Relaxed structures: Sc3GeS2

Films of Sc3GeS2 with (11-20) faces were cut to different thicknesses. Each has the bulk's composition, and bare surfaces. Indices refer to the conventional cell of the ordered crystal (P-3m1). On the cubic axes of the simpler crystal in which S and Ge aren't told apart, (11-20) is of the type {110}. The in-plane lattice was held at the bulk's, and all atoms relaxed.

The (11-20) surface of Sc3GeS2 (P-3m1), 3.7 Å film, relaxed in r2SCAN:
12
Lattice="9.2602 0 0 0 6.5147 0 0 0 14.8526" pbc="T T F"
Ge 4.63 3.257 6.106
S 7.782 1.111 6.457
S 1.479 5.404 6.457
Sc 0 3.257 6.813
Sc 3.154 1.012 6.871
Sc 6.106 5.503 6.871
Sc 0 0 8.039
Sc 6.106 2.245 7.981
Sc 3.154 4.269 7.981
S 1.479 2.147 8.395
S 7.782 4.368 8.395
Ge 4.63 0 8.747

The (11-20) surface of Sc3GeS2 (P-3m1), 3.7 Å film, relaxed in PBEsol:
12
Lattice="9.1527 0 0 0 6.4179 0 0 0 14.8526" pbc="T T F"
Ge 4.576 3.209 6.089
S 7.685 1.1 6.458
S 1.467 5.318 6.458
Sc 0 3.209 6.81
Sc 3.114 0.972 6.862
Sc 6.039 5.446 6.862
Sc 0 0 8.043
Sc 6.039 2.237 7.99
Sc 3.114 4.181 7.99
S 1.467 2.109 8.394
S 7.685 4.309 8.394
Ge 4.576 0 8.763

The (11-20) surface of Sc3GeS2 (P-3m1), 5.6 Å film, relaxed in r2SCAN:
18
Lattice="9.2602 0 0 0 6.5147 0 0 0 16.7052" pbc="T T F"
Ge 4.63 3.257 6.172
S 7.803 1.129 6.499
S 1.457 5.386 6.499
Sc 3.038 1.064 6.612
Sc 6.222 5.451 6.612
Sc 0 3.257 6.723
Sc 0 0 8.353
Ge 4.63 0 8.353
S 1.53 2.152 8.353
Sc 6.163 2.206 8.353
Sc 3.097 4.308 8.353
S 7.73 4.363 8.353
Sc 0 3.257 9.983
Sc 3.038 1.064 10.093
Sc 6.222 5.451 10.093
S 7.803 1.129 10.206
S 1.457 5.386 10.206
Ge 4.63 3.257 10.533

The (11-20) surface of Sc3GeS2 (P-3m1), 5.6 Å film, relaxed in PBEsol:
18
Lattice="9.1527 0 0 0 6.4179 0 0 0 16.7052" pbc="T T F"
Ge 4.576 3.209 6.198
S 7.7 1.122 6.494
S 1.452 5.296 6.494
Sc 2.955 1.012 6.632
Sc 6.197 5.406 6.632
Sc 0 3.209 6.738
Sc 0 0 8.353
Ge 4.576 0 8.353
S 1.508 2.116 8.353
Sc 6.146 2.174 8.353
Sc 3.007 4.244 8.353
S 7.645 4.302 8.353
Sc 0 3.209 9.968
Sc 2.955 1.012 10.073
Sc 6.197 5.406 10.073
S 7.7 1.122 10.211
S 1.452 5.296 10.211
Ge 4.576 3.209 10.507

The (11-20) surface of Sc3GeS2 (P-3m1), 7.4 Å film, relaxed in r2SCAN:
24
Lattice="9.2602 0 0 0 6.5147 0 0 0 18.5578" pbc="T T F"
Ge 4.63 3.257 6.165
S 7.85 1.111 6.459
S 1.41 5.404 6.459
Sc 3.08 1.054 6.688
Sc 6.18 5.46 6.688
Sc 0 3.257 6.792
Sc 6.186 2.196 8.166
Sc 3.074 4.319 8.166
Sc 0 0 8.296
Ge 4.63 0 8.411
S 1.536 2.136 8.403
S 7.724 4.379 8.403
Ge 4.63 3.257 10.147
S 7.724 1.121 10.154
S 1.536 5.393 10.154
Sc 0 3.257 10.262
Sc 3.074 1.062 10.391
Sc 6.186 5.453 10.391
Sc 0 0 11.766
Sc 6.18 2.203 11.87
Sc 3.08 4.312 11.87
S 1.41 2.147 12.099
S 7.85 4.368 12.099
Ge 4.63 0 12.393

The (11-20) surface of Sc3GeS2 (P-3m1), 7.4 Å film, relaxed in PBEsol:
24
Lattice="9.1527 0 0 0 6.4179 0 0 0 18.5578" pbc="T T F"
Ge 4.576 3.209 6.224
S 7.761 1.089 6.462
S 1.391 5.329 6.462
Sc 3.012 1.003 6.725
Sc 6.14 5.415 6.725
Sc 0 3.209 6.82
Sc 6.174 2.158 8.198
Sc 2.979 4.26 8.198
Sc 0 0 8.323
S 1.523 2.098 8.421
S 7.63 4.32 8.421
Ge 4.576 0 8.452
S 7.63 1.111 10.136
Ge 4.576 3.209 10.106
S 1.523 5.307 10.136
Sc 0 3.209 10.235
Sc 2.979 1.051 10.36
Sc 6.174 5.367 10.36
Sc 0 0 11.737
Sc 6.14 2.206 11.833
Sc 3.012 4.212 11.833
S 1.391 2.12 12.096
S 7.761 4.298 12.096
Ge 4.576 0 12.333
